Relaxed structures: Fm-3m LiF(100) on Fm-3m LiBr(100)

9 cells of LiF(100) on 5 of LiBr(100), with [01-1] along [01-3]; the film is strained by +2.3% and +2.3% in the plane and −1.2% along its normal. The learned potential PET-MAD placed the film on the substrate, for up to three pairs of terminations. DFT then relaxed up to 6 Å on each side of the interface, with the rest of the substrate held and the rest of the film rigid, and the same atoms of each slab alone.

The interface (35 Br, 81 F and 116 Li atoms), relaxed in r2SCAN+rVV10:
232
Lattice="3.8478 7.6956 0 -7.6956 3.8478 0 0 0 50.4" pbc="T T F"
Br -1.922 1.92 7.688
Br -5.77 5.768 7.688
Br -1.922 5.768 7.688
Br 1.925 5.768 7.688
Br -1.922 9.615 7.688
Li -7.694 3.849 7.923
Li -3.846 3.849 7.923
Li 0.002 3.849 7.923
Li -3.846 7.697 7.923
Li 0.002 7.697 7.923
Li -1.912 1.931 10.402
Li -5.76 5.779 10.402
Li -1.912 5.779 10.402
Li 1.936 5.779 10.402
Li -1.912 9.627 10.402
Br -3.846 3.845 10.485
Br 0.002 3.845 10.485
Br -3.846 7.692 10.485
Br 0.002 7.692 10.485
Br -3.846 11.54 10.485
Li 0 0 13.168
Br -1.924 1.924 13.168
Li -3.848 3.848 13.168
Li 0 3.848 13.168
Br -5.772 5.772 13.168
Br -1.924 5.772 13.168
Br 1.924 5.772 13.168
Li -3.848 7.696 13.168
Li 0 7.696 13.168
Br -1.924 9.62 13.168
Br 0 0 15.889
Li -1.924 1.924 15.889
Br -3.848 3.848 15.889
Br 0 3.848 15.889
Li -5.772 5.772 15.889
Li -1.924 5.772 15.889
Li 1.924 5.772 15.889
Br -3.848 7.696 15.889
Br 0 7.696 15.889
Li -1.924 9.62 15.889
Li 0 0 18.61
Br -1.924 1.924 18.61
Li -3.848 3.848 18.61
Li 0 3.848 18.61
Br -5.772 5.772 18.61
Br -1.924 5.772 18.61
Br 1.924 5.772 18.61
Li -3.848 7.696 18.61
Li 0 7.696 18.61
Br -1.924 9.62 18.61
Br -7.693 3.847 21.273
Br 0.004 3.833 21.282
Br -3.833 3.863 21.347
Li -5.712 5.736 21.308
Li 1.87 5.809 21.305
Br -3.845 7.708 21.28
Br -0.008 7.681 21.344
Li -2.015 1.909 21.355
Li -1.919 5.775 21.359
Li -1.828 9.638 21.359
Li -7.684 3.855 23.769
Li -0.054 3.916 23.779
Li -3.785 7.632 23.776
Br -1.849 1.877 24.082
Br 1.933 5.694 24.095
Br -5.763 5.839 24.096
Br -1.998 9.669 24.086
Br -1.912 5.777 24.16
Li -4.132 3.882 24.636
Li 0.313 7.635 24.643
F -4.327 3.813 26.581
F 0.534 7.696 26.586
Li 1.334 5.682 26.915
Li -5.122 5.815 26.919
Li -1.202 0.681 26.983
Li -3.813 1.907 26.984
Li -2.441 4.486 26.997
F -7.024 5.076 27.015
F -0.575 5.069 27.029
F -3.211 6.428 27.038
Li -1.351 7.026 27
F -5.739 7.674 27.034
F -4.464 10.272 27.016
Li -2.59 10.819 26.973
F -1.871 2.548 27.093
Li 0.04 3.161 27.077
Li -3.826 8.339 27.081
F -1.919 8.951 27.091
F -6.339 3.201 28.947
Li -7.002 5.093 28.944
Li -0.591 5.113 28.946
F -5.09 5.711 28.941
F 1.302 5.79 28.94
F 2.553 8.3 28.95
F 0.03 9.6 28.934
Li -4.486 10.252 28.943
Li -1.892 2.543 28.97
F 0.05 3.174 28.998
Li -4.449 3.835 28.996
F -2.561 4.468 28.955
Li -3.199 6.385 28.952
F -1.225 7.033 28.956
Li -5.741 7.671 28.956
Li 0.658 7.665 28.997
F -3.836 8.326 29
Li -1.896 8.959 28.969
F -1.897 2.542 30.926
Li 0.034 3.182 30.927
F -4.453 3.822 30.93
Li -2.53 4.471 30.923
F -7.022 5.1 30.922
F -0.61 5.11 30.922
Li -5.101 5.75 30.922
Li 1.313 5.75 30.92
F -3.176 6.39 30.923
Li -1.259 7.027 30.922
F -5.741 7.675 30.926
F 0.667 7.679 30.93
Li -3.823 8.32 30.928
Li 2.596 8.316 30.922
F -1.888 8.959 30.926
Li 0.029 9.598 30.931
F -4.459 10.248 30.922
Li -2.539 10.881 30.921
Li -1.893 2.544 32.888
F 0.031 3.185 32.888
Li -4.458 3.826 32.888
F -2.534 4.468 32.888
Li -7.023 5.109 32.888
Li -0.61 5.109 32.888
F -5.099 5.75 32.888
F 1.313 5.75 32.888
Li -3.176 6.392 32.888
F -1.252 7.033 32.888
Li -5.741 7.674 32.888
Li 0.672 7.674 32.888
F -3.817 8.316 32.888
F 2.596 8.316 32.888
Li -1.893 8.957 32.888
F 0.031 9.598 32.888
Li -4.458 10.239 32.888
F -2.534 10.881 32.888
F -1.893 2.544 34.847
Li 0.031 3.185 34.847
F -4.458 3.826 34.847
Li -2.534 4.468 34.847
F -7.023 5.109 34.847
F -0.61 5.109 34.847
Li -5.099 5.75 34.847
Li 1.313 5.75 34.847
F -3.176 6.392 34.847
Li -1.252 7.033 34.847
F -5.741 7.674 34.847
F 0.672 7.674 34.847
Li -3.817 8.316 34.847
Li 2.596 8.316 34.847
F -1.893 8.957 34.847
Li 0.031 9.598 34.847
F -4.458 10.239 34.847
Li -2.534 10.881 34.847
Li -1.893 2.544 36.807
F 0.031 3.185 36.807
Li -4.458 3.826 36.807
F -2.534 4.468 36.807
Li -7.023 5.109 36.807
Li -0.61 5.109 36.807
F -5.099 5.75 36.807
F 1.313 5.75 36.807
Li -3.176 6.392 36.807
F -1.252 7.033 36.807
Li -5.741 7.674 36.807
Li 0.672 7.674 36.807
F -3.817 8.316 36.807
F 2.596 8.316 36.807
Li -1.893 8.957 36.807
F 0.031 9.598 36.807
Li -4.458 10.239 36.807
F -2.534 10.881 36.807
F -1.893 2.544 38.766
Li 0.031 3.185 38.766
F -4.458 3.826 38.766
Li -2.534 4.468 38.766
F -7.023 5.109 38.766
F -0.61 5.109 38.766
Li -5.099 5.75 38.766
Li 1.313 5.75 38.766
F -3.176 6.392 38.766
Li -1.252 7.033 38.766
F -5.741 7.674 38.766
F 0.672 7.674 38.766
Li -3.817 8.316 38.766
Li 2.596 8.316 38.766
F -1.893 8.957 38.766
Li 0.031 9.598 38.766
F -4.458 10.239 38.766
Li -2.534 10.881 38.766
Li -1.887 2.547 40.741
F 0.032 3.185 40.729
Li -4.452 3.829 40.741
F -2.533 4.468 40.729
Li -7.017 5.112 40.741
Li -0.604 5.112 40.741
F -5.098 5.75 40.729
F 1.315 5.75 40.729
Li -3.169 6.395 40.741
F -1.25 7.033 40.729
Li -5.735 7.677 40.741
Li 0.678 7.677 40.741
F -3.815 8.315 40.729
F 2.598 8.315 40.729
Li -1.887 8.96 40.741
F 0.033 9.598 40.729
Li -4.452 10.242 40.741
F -2.533 10.88 40.729
F -1.889 2.545 42.731
Li 0.033 3.185 42.652
F -4.454 3.827 42.731
Li -2.533 4.468 42.652
F -7.019 5.11 42.731
F -0.607 5.11 42.731
Li -5.098 5.751 42.652
Li 1.315 5.751 42.652
F -3.172 6.393 42.731
Li -1.25 7.033 42.652
F -5.737 7.675 42.731
F 0.676 7.675 42.731
Li -3.815 8.316 42.652
Li 2.598 8.316 42.652
F -1.889 8.958 42.731
Li 0.033 9.598 42.652
F -4.454 10.24 42.731
Li -2.533 10.881 42.652

The strained slab of Fm-3m LiF(100) alone (81 F and 81 Li atoms), relaxed in r2SCAN+rVV10:
162
Lattice="3.8478 7.6956 0 -7.6956 3.8478 0 0 0 28.8" pbc="T T F"
F -1.888 2.543 6.532
F -4.453 3.827 6.533
F -7.019 5.109 6.532
F -0.606 5.109 6.532
F -3.171 6.392 6.533
F -5.736 7.674 6.533
F 0.676 7.674 6.532
F -1.889 8.957 6.532
F -4.453 10.239 6.532
Li 0.035 3.184 6.591
Li -2.53 4.467 6.592
Li -5.095 5.748 6.591
Li 1.315 5.75 6.591
Li -1.249 7.034 6.592
Li -3.815 8.315 6.591
Li 2.6 8.316 6.592
Li 0.035 9.597 6.592
Li -2.532 10.878 6.592
Li -1.891 2.541 8.508
F 0.035 3.186 8.52
Li -4.455 3.826 8.506
F -2.53 4.468 8.519
Li -7.019 5.107 8.507
Li -0.608 5.108 8.507
F -5.095 5.75 8.52
F 1.318 5.751 8.519
Li -3.174 6.39 8.507
F -1.247 7.033 8.519
Li -5.738 7.674 8.507
Li 0.673 7.672 8.507
F -3.813 8.316 8.52
F 2.6 8.315 8.52
Li -1.891 8.957 8.508
F 0.035 9.598 8.519
Li -4.458 10.24 8.507
F -2.53 10.881 8.52
F -1.889 2.544 10.48
Li 0.032 3.184 10.48
F -4.455 3.826 10.48
Li -2.532 4.467 10.481
F -7.02 5.109 10.48
F -0.607 5.109 10.48
Li 1.315 5.75 10.481
Li -5.098 5.75 10.481
F -3.172 6.392 10.48
Li -1.251 7.032 10.481
F -5.737 7.675 10.48
F 0.676 7.675 10.481
Li -3.816 8.315 10.48
Li 2.597 8.316 10.481
F -1.89 8.957 10.48
Li 0.032 9.598 10.481
F -4.455 10.24 10.48
Li -2.534 10.88 10.481
Li -1.891 2.544 12.444
F 0.033 3.186 12.444
Li -4.456 3.827 12.444
F -2.532 4.468 12.444
Li -7.021 5.109 12.444
Li -0.608 5.109 12.444
F -5.097 5.751 12.444
F 1.316 5.751 12.444
Li -3.174 6.392 12.444
F -1.25 7.033 12.444
Li -5.739 7.675 12.444
Li 0.674 7.675 12.444
F -3.815 8.316 12.444
F 2.598 8.316 12.444
Li -1.891 8.957 12.444
F 0.033 9.599 12.444
Li -4.456 10.24 12.444
F -2.532 10.881 12.444
F -1.891 2.544 14.404
Li 0.033 3.186 14.404
F -4.456 3.827 14.404
Li -2.532 4.468 14.404
F -7.021 5.109 14.404
F -0.608 5.109 14.404
Li -5.097 5.751 14.404
Li 1.316 5.751 14.404
F -3.174 6.392 14.404
Li -1.25 7.033 14.404
F -5.739 7.675 14.404
F 0.674 7.675 14.404
Li -3.815 8.316 14.404
Li 2.598 8.316 14.404
F -1.891 8.957 14.404
Li 0.033 9.599 14.404
F -4.456 10.24 14.404
Li -2.532 10.881 14.404
Li -1.891 2.544 16.363
F 0.033 3.186 16.363
Li -4.456 3.827 16.363
F -2.532 4.468 16.363
Li -7.021 5.109 16.363
Li -0.608 5.109 16.363
F -5.097 5.751 16.363
F 1.316 5.751 16.363
Li -3.174 6.392 16.363
F -1.25 7.033 16.363
Li -5.739 7.675 16.363
Li 0.674 7.675 16.363
F -3.815 8.316 16.363
F 2.598 8.316 16.363
Li -1.891 8.957 16.363
F 0.033 9.599 16.363
Li -4.456 10.24 16.363
F -2.532 10.881 16.363
F -1.891 2.544 18.323
Li 0.033 3.186 18.323
F -4.456 3.827 18.323
Li -2.532 4.468 18.323
F -7.021 5.109 18.323
F -0.608 5.109 18.323
Li -5.097 5.751 18.323
Li 1.316 5.751 18.323
F -3.174 6.392 18.323
Li -1.25 7.033 18.323
F -5.739 7.675 18.323
F 0.674 7.675 18.323
Li -3.815 8.316 18.323
Li 2.598 8.316 18.323
F -1.891 8.957 18.323
Li 0.033 9.599 18.323
F -4.456 10.24 18.323
Li -2.532 10.881 18.323
Li -1.885 2.547 20.298
F 0.035 3.185 20.286
Li -4.45 3.83 20.298
F -2.53 4.468 20.286
Li -7.015 5.112 20.298
Li -0.602 5.113 20.298
F -5.096 5.75 20.286
F 1.317 5.751 20.286
Li -3.167 6.395 20.298
F -1.248 7.033 20.286
Li -5.732 7.678 20.298
Li 0.68 7.678 20.298
F -3.813 8.316 20.286
F 2.6 8.316 20.286
Li -1.885 8.96 20.298
F 0.035 9.598 20.286
Li -4.45 10.243 20.298
F -2.53 10.881 20.286
Li 0.035 3.186 22.209
Li -2.53 4.468 22.209
Li -5.096 5.751 22.209
Li 1.317 5.751 22.209
Li -1.248 7.034 22.209
Li -3.813 8.316 22.209
Li 2.6 8.316 22.209
Li 0.035 9.599 22.209
Li -2.53 10.881 22.209
F -1.887 2.545 22.288
F -4.452 3.828 22.288
F -7.017 5.11 22.288
F -0.604 5.11 22.288
F -3.17 6.393 22.288
F -5.735 7.676 22.288
F 0.678 7.676 22.288
F -1.887 8.958 22.288
F -4.452 10.241 22.288
